Relaxed structures: Pnma SrY2O4(001) on F-43m ZnTe(110)

3 cells of SrY2O4(001) on 4 of ZnTe(110), with [1-10] along [1-1-1]; the film is strained by +3.2% and −0.9% in the plane and −1.0% along its normal. The learned potential PET-MAD placed the film on the substrate, for up to three pairs of terminations. DFT then relaxed up to 6 Å on each side of the interface, with the rest of the substrate held and the rest of the film rigid, and the same atoms of each slab alone.

The interface (96 O, 24 Sr, 36 Te, 48 Y and 36 Zn atoms), relaxed in r2SCAN+rVV10:
240
Lattice="8.606 6.0853 0 -8.606 6.0853 0 0 0 56" pbc="T T F"
Te -2.155 4.4 7.188
Te 2.148 4.4 7.188
Te -2.155 10.485 7.188
Te 2.148 10.485 7.188
Zn -4.308 5.62 7.916
Zn -0.005 5.62 7.916
Zn 4.298 5.62 7.916
Zn -0.005 11.705 7.916
Zn -2.153 3.059 9.449
Zn 2.15 3.059 9.449
Zn -2.153 9.144 9.449
Zn 2.15 9.144 9.449
Te -0.003 1.528 9.554
Te -4.306 7.613 9.554
Te -0.003 7.614 9.554
Te 4.3 7.614 9.554
Te -2.151 4.547 11.657
Te 2.152 4.547 11.657
Zn -4.302 6.075 11.701
Zn 0.001 6.075 11.701
Zn 4.304 6.075 11.701
Te -2.151 10.633 11.657
Te 2.152 10.633 11.657
Zn 0.001 12.16 11.701
Te 0 1.521 13.823
Zn -2.151 3.043 13.823
Zn 2.151 3.043 13.823
Te -4.303 7.607 13.823
Te 0 7.607 13.823
Te 4.303 7.607 13.823
Zn -2.152 9.128 13.823
Zn 2.151 9.128 13.823
Zn 0 0 15.975
Te -6.454 4.564 15.975
Te -2.151 4.564 15.975
Te 2.152 4.564 15.975
Te 6.454 4.564 15.975
Zn -4.303 6.085 15.975
Zn 0 6.085 15.975
Zn 4.303 6.085 15.975
Te 0 1.521 18.126
Zn -2.151 3.043 18.126
Zn 2.151 3.043 18.126
Te -4.303 7.607 18.126
Te 0 7.607 18.126
Te 4.303 7.607 18.126
Zn -2.152 9.128 18.126
Zn 2.151 9.128 18.126
Te -6.407 4.692 20.149
Zn -0.074 5.979 20.16
Zn -0.02 0.023 20.327
Te -2.217 4.524 20.27
Te 2.148 4.57 20.271
Te 6.437 4.561 20.298
Zn 4.317 6.079 20.279
Zn -4.263 6.232 20.411
Te -0.116 7.801 22.041
Zn 2.202 9.034 22.021
Zn -2.077 2.971 22.402
Zn 2.208 3.035 22.399
Te 0.073 1.487 22.536
Te 4.342 7.586 22.475
Zn -2.362 9.284 22.574
Te -4.35 7.539 22.736
Zn 0.15 5.946 23.673
Te 1.822 9.998 24.346
Te -1.977 4.736 24.359
Te 2.145 4.634 24.589
Zn -4.53 4.994 24.63
Te 6.434 4.71 24.744
Zn -8.298 6.007 24.676
Zn 4.219 6.409 24.849
O -7.517 6.543 26.393
O -1.632 2.396 26.633
O -4.445 4.667 26.556
O 3.89 7.062 26.718
Sr 2.519 2.318 27.213
Sr -0.295 4.293 27.194
Sr -3.081 6.421 27.313
Y -3.506 2.821 27.536
Y -6.428 4.879 27.579
Y 1.694 7.153 27.624
O 0.957 9.17 27.573
Y -0.706 0.822 27.687
Y 4.57 5.069 27.691
Y -1.179 9.216 27.651
O -0.602 6.83 27.769
O -3.608 8.886 27.823
O 2.229 4.837 27.933
O 6.695 5.118 27.947
O -2.333 4.52 28.748
O -5.251 6.535 28.728
O 0.535 2.448 28.774
O 3.39 9.449 29.095
O 6.076 7.564 29.199
O 0.579 11.552 29.19
O 4.406 4.974 29.836
O 1.6 6.989 29.769
O -1.309 8.951 29.796
Y 2.12 4.717 30.183
Y -4.144 4.989 30.239
Y -0.731 6.747 30.163
Y -3.619 8.784 30.186
Y -1.295 2.995 30.279
Y -6.997 7.035 30.308
Sr 6.904 5.413 30.527
Sr 1.181 9.479 30.518
Sr 4.044 7.461 30.659
O -2.905 6.742 30.914
O 2.852 2.693 30.993
O -0.041 4.727 30.976
O -0.202 1.481 31.453
O -3.052 3.538 31.478
O -5.889 5.522 31.464
O 2.656 5.483 32.222
O -0.213 7.512 32.222
O -3.081 9.54 32.222
O 5.677 6.722 32.693
O 2.808 8.75 32.693
O -0.06 10.779 32.693
Sr 1.162 3.374 33.008
Sr -1.706 5.402 33.008
Sr -4.575 7.43 33.008
Y 4.454 4.988 33.429
Y 1.585 7.017 33.429
Y -1.283 9.045 33.429
Y -0.746 0.675 33.461
Y -3.615 2.704 33.461
Y -6.484 4.732 33.461
O -1.294 2.948 33.825
O -4.163 4.976 33.825
O -7.031 7.005 33.825
O 3.293 3.341 34.559
O 0.424 5.369 34.559
O -2.444 7.397 34.559
O 6.206 4.427 34.955
O 3.338 6.456 34.955
O 0.469 8.484 34.955
O -0.679 0.766 35.691
O -3.548 2.794 35.691
O -6.417 4.822 35.691
Y -1.229 3.04 36.055
Y 2.177 4.811 36.085
Y -4.097 5.068 36.055
Y -0.691 6.84 36.085
Y -6.966 7.097 36.055
Y -3.56 8.868 36.085
Sr 5.468 6.426 36.506
Sr 2.6 8.455 36.506
Sr -0.269 10.483 36.506
O 0.954 3.077 36.828
O -1.915 5.106 36.828
O -4.783 7.134 36.828
O 3.975 4.316 37.292
O 1.106 6.344 37.292
O -1.763 8.373 37.292
O -1.766 2.284 38.102
O -4.634 4.313 38.102
O -7.503 6.341 38.102
O 6.691 5.104 38.571
O 3.823 7.133 38.571
O 0.954 9.161 38.571
Sr 2.598 2.372 38.89
Sr -0.271 4.401 38.89
Sr -3.14 6.429 38.89
Y -0.691 0.754 39.311
Y -3.56 2.782 39.311
Y -6.429 4.811 39.311
Y 4.51 5.066 39.342
Y 1.641 7.095 39.342
Y -1.228 9.123 39.342
O 2.188 4.822 39.706
O -0.68 6.85 39.706
O -3.549 8.879 39.706
O 0.468 2.402 40.442
O -2.401 4.43 40.442
O -5.27 6.459 40.442
O 6.162 7.399 40.837
O 3.293 9.427 40.837
O 0.425 11.456 40.837
O 4.443 4.976 41.573
O 1.575 7.005 41.573
O -1.294 9.033 41.573
Y 2.123 4.731 41.938
Y -0.745 6.76 41.938
Y -3.614 8.788 41.938
Y -1.284 2.96 41.967
Y -4.152 4.989 41.967
Y -7.021 7.017 41.967
Sr 6.9 5.403 42.39
Sr 4.032 7.432 42.39
Sr 1.163 9.46 42.39
O 2.809 2.664 42.709
O -0.06 4.693 42.709
O -2.928 6.721 42.709
O -0.214 1.424 43.174
O -3.083 3.453 43.174
O -5.951 5.481 43.174
O 2.656 5.483 43.987
O -0.213 7.512 43.987
O -3.081 9.54 43.987
O 5.704 6.752 44.425
O 2.835 8.781 44.425
O -0.033 10.809 44.425
Sr 1.203 3.434 44.834
Sr -1.665 5.463 44.834
Sr -4.534 7.491 44.834
Y -0.751 0.668 45.23
Y -3.62 2.696 45.23
Y -6.489 4.724 45.23
Y 4.458 4.989 45.165
Y 1.59 7.018 45.165
Y -1.279 9.046 45.165
O -1.295 2.94 45.585
O -4.164 4.968 45.585
O -7.033 6.996 45.585
O 3.327 3.391 46.268
O 0.459 5.419 46.268
O -2.41 7.448 46.268
O 6.309 4.563 46.603
O 3.44 6.592 46.603
O 0.572 8.62 46.603
O -0.641 0.818 47.62
O -3.51 2.847 47.62
O -6.378 4.875 47.62
Y -1.098 3.219 47.708
Y -3.966 5.248 47.708
Y -6.835 7.276 47.708
Y 2.256 4.92 47.941
Y -0.613 6.948 47.941
Y -3.481 8.977 47.941
Sr 5.48 6.43 48.077
Sr 2.611 8.459 48.077
Sr -0.257 10.487 48.077
O 0.99 3.131 48.241
O -1.878 5.159 48.241
O -4.747 7.187 48.241
O 4.212 4.643 48.847
O 1.344 6.671 48.847
O -1.525 8.7 48.847

The strained slab of Pnma SrY2O4(001) alone (96 O, 24 Sr and 48 Y atoms), relaxed in r2SCAN+rVV10:
168
Lattice="8.606 6.0853 0 -8.606 6.0853 0 0 0 35.84" pbc="T T F"
O -1.542 2.598 6.789
O -4.411 4.626 6.789
O -7.279 6.655 6.789
O 6.724 5.16 7.383
O 3.855 7.188 7.383
O 0.986 9.217 7.382
Sr 2.59 2.356 7.559
Sr -0.278 4.385 7.559
Sr -3.147 6.413 7.558
Y -0.621 0.858 7.706
Y -3.49 2.886 7.706
Y -6.359 4.914 7.706
Y 4.627 5.238 7.893
Y 1.759 7.267 7.894
Y -1.11 9.295 7.894
O 2.222 4.877 7.987
O -0.647 6.905 7.987
O -3.516 8.934 7.987
O 0.556 2.523 9.016
O -2.312 4.552 9.016
O -5.181 6.58 9.016
O 6.198 7.461 9.368
O 3.329 9.489 9.368
O 0.461 11.517 9.368
O 4.446 4.98 10.017
O 1.577 7.008 10.018
O -1.292 9.037 10.018
Y 2.123 4.738 10.38
Y -0.746 6.766 10.38
Y -3.615 8.795 10.38
Y -1.282 2.967 10.473
Y -4.15 4.996 10.473
Y -7.019 7.024 10.473
Sr 6.935 5.46 10.8
Sr 4.067 7.489 10.8
Sr 1.198 9.517 10.801
O 2.839 2.708 11.157
O -0.03 4.736 11.157
O -2.899 6.764 11.157
O -0.187 1.474 11.671
O -3.055 3.502 11.671
O -5.924 5.53 11.671
O 2.653 5.485 12.429
O -0.216 7.513 12.429
O -3.085 9.542 12.429
O 5.674 6.723 12.9
O 2.805 8.752 12.9
O -0.064 10.78 12.9
Sr 1.159 3.375 13.215
Sr -1.71 5.403 13.215
Sr -4.578 7.432 13.215
Y 4.451 4.989 13.636
Y 1.582 7.018 13.636
Y -1.287 9.046 13.636
Y -0.75 0.677 13.668
Y -3.619 2.705 13.668
Y -6.487 4.733 13.668
O -1.298 2.949 14.032
O -4.166 4.978 14.032
O -7.035 7.006 14.032
O 3.29 3.342 14.766
O 0.421 5.37 14.766
O -2.447 7.399 14.766
O 6.203 4.428 15.162
O 3.334 6.457 15.162
O 0.466 8.485 15.162
O -0.683 0.767 15.898
O -3.551 2.795 15.898
O -6.42 4.824 15.898
Y -1.232 3.041 16.262
Y 2.174 4.812 16.293
Y -4.101 5.07 16.262
Y -0.694 6.841 16.293
Y -6.969 7.098 16.262
Y -3.563 8.869 16.293
Sr 5.465 6.428 16.714
Sr 2.597 8.456 16.714
Sr -0.272 10.485 16.714
O 0.951 3.078 17.035
O -1.918 5.107 17.035
O -4.787 7.135 17.035
O 3.971 4.317 17.499
O 1.102 6.345 17.499
O -1.766 8.374 17.499
O -1.769 2.286 18.309
O -4.638 4.314 18.309
O -7.506 6.342 18.309
O 6.688 5.106 18.778
O 3.819 7.134 18.778
O 0.951 9.162 18.778
Sr 2.594 2.374 19.098
Sr -0.274 4.402 19.098
Sr -3.143 6.431 19.098
Y -0.695 0.755 19.518
Y -3.563 2.784 19.518
Y -6.432 4.812 19.518
Y 4.506 5.067 19.55
Y 1.637 7.096 19.55
Y -1.231 9.124 19.55
O 2.185 4.823 19.913
O -0.683 6.852 19.913
O -3.552 8.88 19.913
O 0.464 2.403 20.649
O -2.404 4.431 20.649
O -5.273 6.46 20.649
O 6.159 7.4 21.044
O 3.29 9.429 21.044
O 0.421 11.457 21.044
O 4.44 4.977 21.781
O 1.571 7.006 21.781
O -1.297 9.034 21.781
Y 2.12 4.732 22.145
Y -0.748 6.761 22.145
Y -3.617 8.789 22.145
Y -1.287 2.962 22.174
Y -4.156 4.99 22.174
Y -7.024 7.018 22.174
Sr 6.897 5.404 22.597
Sr 4.028 7.433 22.597
Sr 1.16 9.461 22.597
O 2.806 2.666 22.916
O -0.063 4.694 22.916
O -2.932 6.723 22.916
O -0.217 1.426 23.381
O -3.086 3.454 23.381
O -5.955 5.483 23.381
O 2.653 5.485 24.194
O -0.216 7.513 24.194
O -3.085 9.542 24.194
O 5.701 6.753 24.632
O 2.832 8.782 24.632
O -0.037 10.81 24.632
Sr 1.2 3.436 25.041
Sr -1.669 5.464 25.041
Sr -4.537 7.493 25.041
Y -0.754 0.669 25.437
Y -3.623 2.697 25.437
Y -6.492 4.726 25.437
Y 4.455 4.991 25.372
Y 1.586 7.019 25.372
Y -1.282 9.048 25.372
O -1.298 2.941 25.792
O -4.167 4.969 25.792
O -7.036 6.998 25.792
O 3.324 3.392 26.475
O 0.455 5.42 26.475
O -2.413 7.449 26.475
O 6.306 4.564 26.81
O 3.437 6.593 26.81
O 0.569 8.621 26.81
O -0.644 0.82 27.827
O -3.513 2.848 27.827
O -6.381 4.877 27.827
Y -1.101 3.221 27.915
Y -3.97 5.249 27.915
Y -6.838 7.278 27.915
Y 2.253 4.921 28.148
Y -0.616 6.949 28.148
Y -3.485 8.978 28.148
Sr 5.477 6.432 28.284
Sr 2.608 8.46 28.284
Sr -0.261 10.489 28.284
O 0.987 3.132 28.448
O -1.881 5.16 28.448
O -4.75 7.189 28.448
O 4.209 4.644 29.054
O 1.34 6.672 29.054
O -1.528 8.701 29.054
